Relaxed structures: R-3m CuCrO2(1-102) on P4/nmm BaHBr(001)

5 cells of CuCrO2(1-102) on 4 of BaHBr(001), with [02-21] along [110]; the film is strained by −3.8% and −4.2% in the plane and +4.5% along its normal. The learned potential PET-MAD placed the film on the substrate, for up to three pairs of terminations. DFT then relaxed up to 6 Å on each side of the interface, with the rest of the substrate held and the rest of the film rigid, and the same atoms of each slab alone.

The interface (24 Ba, 24 Br, 40 Cr, 40 Cu, 24 H and 80 O atoms), relaxed in r2SCAN+rVV10:
232
Lattice="4.5178 4.5178 0 -9.0355 9.0355 0 0 0 56" pbc="T T F"
Br -2.26 4.52 7.498
Br 2.258 4.52 7.498
Br -6.777 9.038 7.498
Br -2.26 9.038 7.498
Ba 0 2.261 8.671
Ba -4.517 6.779 8.671
Ba 0 6.779 8.671
Ba -4.517 11.296 8.671
H 0 0 10.082
H 2.254 2.257 10.083
H -4.518 4.518 10.082
H 0 4.518 10.082
H -2.264 6.775 10.083
H 2.254 6.775 10.083
H -4.518 9.035 10.082
H -2.264 11.293 10.083
Ba -2.264 4.521 11.5
Ba 2.254 4.521 11.5
Ba -6.781 9.038 11.5
Ba -2.264 9.038 11.5
Br 0 2.259 12.586
Br -4.518 6.777 12.586
Br 0 6.777 12.586
Br -4.518 11.294 12.586
Br -2.259 4.518 14.877
Br 2.259 4.518 14.877
Br -6.777 9.036 14.877
Br -2.259 9.036 14.877
Ba 0 2.259 15.973
Ba -4.518 6.777 15.973
Ba 0 6.777 15.973
Ba -4.518 11.294 15.973
H 0 0 17.401
H -2.259 2.259 17.401
H 2.259 2.259 17.401
H -4.518 4.518 17.401
H 0 4.518 17.401
H -6.777 6.777 17.401
H -2.259 6.777 17.401
H -4.518 9.036 17.401
Ba -2.259 4.518 18.828
Ba 2.259 4.518 18.828
Ba -6.777 9.036 18.828
Ba -2.259 9.036 18.828
Br 0 2.259 19.925
Br -4.518 6.777 19.925
Br 0 6.777 19.925
Br -4.518 11.294 19.925
Br -2.259 4.518 22.215
Br 2.259 4.518 22.215
Br -6.777 9.036 22.215
Br -2.259 9.036 22.215
Ba 0.008 6.691 23.278
Ba -4.543 6.826 23.298
Ba -4.546 11.389 23.334
Ba 0.007 2.21 23.383
H -2.249 6.734 24.536
H -0.005 8.974 24.558
H -6.837 6.908 24.717
H -4.566 9.203 24.721
H 0.003 4.416 24.793
H 2.228 6.649 24.787
H 0.001 0.03 24.985
H 2.262 2.309 24.968
Ba -2.209 9.04 25.863
Ba -2.387 4.456 25.994
Ba -6.628 9.136 26.423
Ba 2.118 4.533 26.504
Br -4.424 6.818 26.733
Br -0.337 6.691 27.082
Br -0.321 2.388 27.524
Br -4.066 11.263 27.483
O 2.649 2.92 29.345
O 1.835 5.57 29.335
O -5.506 9.145 29.324
O -3.548 3.815 29.371
O -4.578 6.415 29.602
Cr -4.898 10.886 29.931
Cr -2.089 2.759 30
Cu -0.672 7.78 30.031
Cu 1.115 2.337 30.136
Cr 3.237 4.552 30.107
Cu 0.24 5.078 30.071
Cr -3.055 5.462 30.121
Cr -4.055 8.14 30.087
Cu -7.063 8.66 30.11
Cu -1.658 10.399 30.18
O -1.386 4.505 30.642
O -2.337 7.248 30.622
O -3.329 9.896 30.609
O -4.178 12.601 30.639
O -0.522 1.764 30.694
O 2.746 4.394 31.944
O 1.868 7.119 31.865
O -4.477 8 31.948
O -5.395 10.714 31.856
O -3.542 5.298 31.96
Cu 1.135 3.84 32.527
Cr -1.975 4.316 32.536
Cu 0.25 6.585 32.485
Cr -2.882 7.038 32.535
Cu -6.098 7.457 32.533
Cu -0.664 9.287 32.527
Cr -3.837 9.739 32.526
Cu -7.003 10.18 32.496
Cr -4.727 12.431 32.531
Cr -1.106 1.601 32.553
O 0.443 0.601 33.181
O -0.453 3.314 33.192
O -1.336 6.044 33.181
O -2.271 8.765 33.178
O -3.184 11.45 33.175
O -2.587 4.117 34.426
O 2.829 5.926 34.444
O -3.489 6.83 34.426
O -4.399 9.541 34.432
O -5.301 12.247 34.434
Cr -0.123 0.419 35.069
Cu 2.135 2.682 35.068
Cr -1.027 3.13 35.069
Cu 1.231 5.392 35.068
Cr -1.931 5.841 35.069
Cu -5.094 6.296 35.068
Cu 0.327 8.103 35.068
Cr -2.834 8.552 35.069
Cu -5.997 9.006 35.068
Cr -3.738 11.262 35.069
O 0.516 2.172 35.651
O -0.387 4.883 35.651
O -1.291 7.593 35.651
O -7.616 8.497 35.651
O -2.195 10.304 35.651
O -1.485 2.946 37.026
O 3.936 4.753 37.026
O -2.389 5.656 37.026
O -3.292 8.367 37.026
O -4.196 11.078 37.026
Cr 0.058 1.986 37.609
Cu 2.316 4.248 37.608
Cr -0.845 4.697 37.609
Cu -4.009 5.152 37.608
Cu 1.413 6.959 37.608
Cr -1.749 7.407 37.609
Cu -4.912 7.862 37.608
Cr -8.074 8.311 37.609
Cr -2.652 10.118 37.609
Cu -5.816 10.573 37.608
O 0.698 3.739 38.192
O -0.206 6.449 38.192
O -6.53 7.353 38.192
O -1.109 9.16 38.192
O -7.434 10.063 38.192
O -0.4 1.802 39.567
O -1.304 4.512 39.567
O -2.207 7.223 39.567
O -3.111 9.934 39.567
O -4.014 12.644 39.567
Cr 0.24 3.553 40.15
Cu -2.923 4.007 40.149
Cu 2.498 5.814 40.149
Cr -0.663 6.263 40.15
Cu -3.827 6.718 40.149
Cr -6.988 7.167 40.15
Cr -1.567 8.974 40.15
Cu -4.731 9.429 40.149
Cr -7.892 9.877 40.15
Cu -5.634 12.139 40.149
O 1.783 2.594 40.732
O 0.88 5.305 40.732
O -5.445 6.209 40.732
O -0.024 8.016 40.732
O -6.349 8.919 40.732
O -0.218 3.368 42.107
O -1.122 6.079 42.107
O -2.026 8.79 42.107
O -8.35 9.693 42.107
O -2.929 11.5 42.107
Cr 1.325 2.408 42.69
Cu -1.838 2.863 42.689
Cu 3.583 4.67 42.689
Cr 0.422 5.119 42.69
Cu -2.742 5.574 42.689
Cr -5.903 6.023 42.69
Cr -0.482 7.83 42.69
Cu -3.645 8.284 42.689
Cr -6.807 8.733 42.69
Cu -4.549 10.995 42.689
O 1.965 4.161 43.273
O -4.36 5.064 43.273
O 1.061 6.872 43.273
O -5.264 7.775 43.273
O -6.167 10.486 43.273
O 0.781 2.243 44.606
O -0.123 4.954 44.606
O -1.026 7.664 44.606
O -7.351 8.568 44.606
O -1.93 10.375 44.606
Cu -0.841 1.702 45.199
Cr 1.394 3.955 45.247
Cu -1.745 4.412 45.199
Cr 0.49 6.665 45.247
Cu -2.648 7.123 45.199
Cr -5.835 7.569 45.247
Cr -0.413 9.376 45.247
Cu -3.552 9.833 45.199
Cr -6.738 10.28 45.247
Cu -4.456 12.544 45.199
O 2.959 2.971 45.807
O -3.366 3.874 45.807
O 2.055 5.681 45.807
O -4.27 6.585 45.807
O -5.174 9.296 45.807
O 0.898 3.788 47.22
O -0.006 6.499 47.22
O -6.331 7.402 47.22
O -0.909 9.21 47.22
O -7.234 10.113 47.22
Cr 2.578 2.845 47.724
Cr -3.747 3.749 47.724
Cr 1.674 5.556 47.724
Cr -4.65 6.459 47.724
Cr -5.554 9.17 47.724
Cu 0.135 0.523 47.754
Cu -0.768 3.234 47.754
Cu -1.672 5.944 47.754
Cu -2.575 8.655 47.754
Cu -3.479 11.366 47.754
O -2.388 2.695 48.441
O 3.034 4.502 48.441
O -3.291 5.406 48.441
O -4.195 8.117 48.441
O -5.098 10.827 48.441

The strained slab of R-3m CuCrO2(1-102) alone (40 Cr, 40 Cu and 80 O atoms), relaxed in r2SCAN+rVV10:
160
Lattice="4.5178 4.5178 0 -9.0355 9.0355 0 0 0 33.6" pbc="T T F"
O 2.643 2.858 7.312
O -3.682 3.762 7.312
O 1.739 5.569 7.312
O -4.586 6.472 7.312
O -5.489 9.183 7.312
Cu 1.047 2.326 7.979
Cr -2.252 2.732 7.98
Cr 3.17 4.54 7.98
Cu 0.143 5.037 7.979
Cr -3.156 5.443 7.98
Cu -0.76 7.747 7.979
Cr -4.059 8.154 7.98
Cu -7.085 8.65 7.978
Cu -1.664 10.458 7.978
Cr -4.962 10.864 7.98
O -0.59 1.78 8.539
O -1.494 4.491 8.54
O -2.398 7.201 8.539
O -3.301 9.912 8.539
O -4.205 12.623 8.539
O 2.729 4.394 9.848
O -3.596 5.298 9.848
O 1.825 7.105 9.848
O -4.499 8.009 9.848
O -5.403 10.72 9.848
Cr -1.12 1.606 10.452
Cu 1.112 3.855 10.45
Cr -2.023 4.317 10.452
Cu 0.208 6.566 10.45
Cr -2.926 7.027 10.452
Cu -6.116 7.47 10.451
Cu -0.695 9.277 10.452
Cr -3.83 9.738 10.452
Cu -7.02 10.181 10.451
Cr -4.733 12.449 10.452
O 0.42 0.614 11.109
O -0.484 3.324 11.109
O -1.388 6.035 11.109
O -2.291 8.745 11.109
O -3.195 11.456 11.109
O -2.617 4.12 12.356
O 2.805 5.927 12.356
O -3.52 6.831 12.356
O -4.424 9.542 12.356
O -5.327 12.252 12.356
Cr -0.152 0.422 12.999
Cu 2.106 2.684 12.999
Cr -1.056 3.132 12.999
Cu 1.202 5.394 12.999
Cr -1.96 5.843 12.999
Cu -5.123 6.298 12.999
Cu 0.298 8.105 12.999
Cr -2.863 8.554 12.999
Cu -6.027 9.008 12.999
Cr -3.767 11.264 12.999
O 0.487 2.174 13.582
O -0.416 4.885 13.582
O -1.32 7.595 13.582
O -7.645 8.499 13.582
O -2.224 10.306 13.582
O -1.514 2.948 14.957
O 3.907 4.755 14.957
O -2.418 5.659 14.957
O -3.321 8.369 14.957
O -4.225 11.08 14.957
Cr 0.029 1.988 15.54
Cu 2.287 4.25 15.539
Cr -0.874 4.699 15.54
Cu -4.038 5.154 15.539
Cu 1.384 6.961 15.539
Cr -1.778 7.409 15.54
Cu -4.941 7.864 15.539
Cr -8.103 8.313 15.54
Cr -2.681 10.12 15.54
Cu -5.845 10.575 15.539
O 0.669 3.741 16.122
O -0.235 6.451 16.122
O -6.56 7.355 16.122
O -1.138 9.162 16.122
O -7.463 10.066 16.122
O -0.429 1.804 17.497
O -1.333 4.514 17.497
O -2.236 7.225 17.497
O -3.14 9.936 17.497
O -4.043 12.646 17.497
Cr 0.211 3.555 18.08
Cu -2.952 4.01 18.08
Cu 2.469 5.817 18.08
Cr -0.693 6.265 18.08
Cu -3.856 6.72 18.08
Cr -7.017 7.169 18.08
Cr -1.596 8.976 18.08
Cu -4.76 9.431 18.08
Cr -7.921 9.88 18.08
Cu -5.663 12.142 18.08
O 1.754 2.596 18.663
O 0.851 5.307 18.663
O -5.474 6.211 18.663
O -0.053 8.018 18.663
O -6.378 8.921 18.663
O 0.656 0.66 20.038
O -0.247 3.37 20.038
O -1.151 6.081 20.038
O -2.055 8.792 20.038
O -2.958 11.502 20.038
Cr 1.296 2.41 20.621
Cu -1.867 2.865 20.62
Cu 3.554 4.672 20.62
Cr 0.393 5.121 20.621
Cu -2.771 5.576 20.62
Cr -5.932 6.025 20.621
Cr -0.511 7.832 20.621
Cu -3.674 8.287 20.62
Cr -6.836 8.735 20.621
Cu -4.578 10.997 20.62
O 1.936 4.163 21.203
O -4.389 5.066 21.203
O 1.032 6.874 21.203
O -5.293 7.777 21.203
O -6.196 10.488 21.203
O 0.752 2.245 22.537
O -0.152 4.956 22.537
O -1.056 7.667 22.537
O -7.38 8.57 22.537
O -1.959 10.377 22.537
Cu -0.87 1.704 23.13
Cu -1.774 4.414 23.13
Cu -2.678 7.125 23.13
Cu -3.581 9.835 23.13
Cu -4.485 12.546 23.13
Cr 1.365 3.957 23.177
Cr 0.461 6.667 23.177
Cr -5.864 7.571 23.177
Cr -0.442 9.378 23.177
Cr -6.767 10.282 23.177
O 2.929 2.973 23.738
O -3.395 3.876 23.738
O 2.026 5.683 23.738
O -4.299 6.587 23.738
O -5.202 9.298 23.738
O 0.869 3.79 25.151
O -0.035 6.501 25.151
O -6.36 7.405 25.151
O -0.938 9.212 25.151
O -7.263 10.115 25.151
Cu 0.106 0.525 25.685
Cr 2.549 2.847 25.655
Cu -0.797 3.236 25.685
Cr 1.645 5.558 25.655
Cu -1.701 5.946 25.685
Cr -4.679 6.462 25.655
Cr 0.742 8.269 25.655
Cu -2.604 8.657 25.685
Cr -5.583 9.172 25.655
Cu -3.508 11.368 25.685
O -2.417 2.697 26.372
O 3.005 4.505 26.372
O -3.32 5.408 26.372
O -4.224 8.119 26.372
O -5.127 10.829 26.372
